Relaxed crystal structures

MoTe2 (P-3m1), relaxed in vdW-DF-cx:
{"group": "P-3m1", "cell": {"a": 3.476, "c": 7.125}, "sites": [["Mo", "1a", 0, 0, 0], ["Te", "2d", "1/3", "2/3", 0.2604]]}

MoTe2 (P-3m1), relaxed in vdW-DF-cx:
{"group": "P-3m1", "cell": {"a": 3.498, "c": 20.871}, "sites": [["Mo", "1a", 0, 0, 0], ["Mo", "2d", "1/3", "2/3", 0.3334], ["Te", "2d", "1/3", "2/3", 0.0885], ["Te", "2d", "2/3", "1/3", 0.2462], ["Te", "2d", "2/3", "1/3", 0.4205]]}

TcTe2 (C2/m), relaxed in vdW-DF-cx:
{"group": "C2/m", "cell": {"a": 13.717, "b": 3.666, "c": 6.265, "beta": 113.38}, "sites": [["Tc", "4i", 0.2572, 0, 0.1943], ["Te", "4i", 0.3558, 0, 0.6742], ["Te", "4i", 0.9016, 0, 0.2095]]}

MoTe2 (P63/mmc), relaxed in vdW-DF-cx:
{"group": "P6_3/mmc", "cell": {"a": 3.506, "c": 13.906}, "sites": [["Mo", "2c", "1/3", "2/3", 0.25], ["Te", "4f", "1/3", "2/3", 0.6194]]}

MoTe2 (P21/m), relaxed in vdW-DF-cx:
{"group": "P2_1/m", "cell": {"a": 6.314, "b": 3.475, "c": 13.628, "beta": 93.54}, "sites": [["Mo", "2e", 0.1805, 0.25, 0.008], ["Mo", "2e", 0.3214, 0.75, 0.5069], ["Te", "2e", 0.5869, 0.25, 0.1049], ["Te", "2e", 0.0947, 0.75, 0.1522], ["Te", "2e", 0.5594, 0.75, 0.3482], ["Te", "2e", 0.057, 0.25, 0.3948]]}
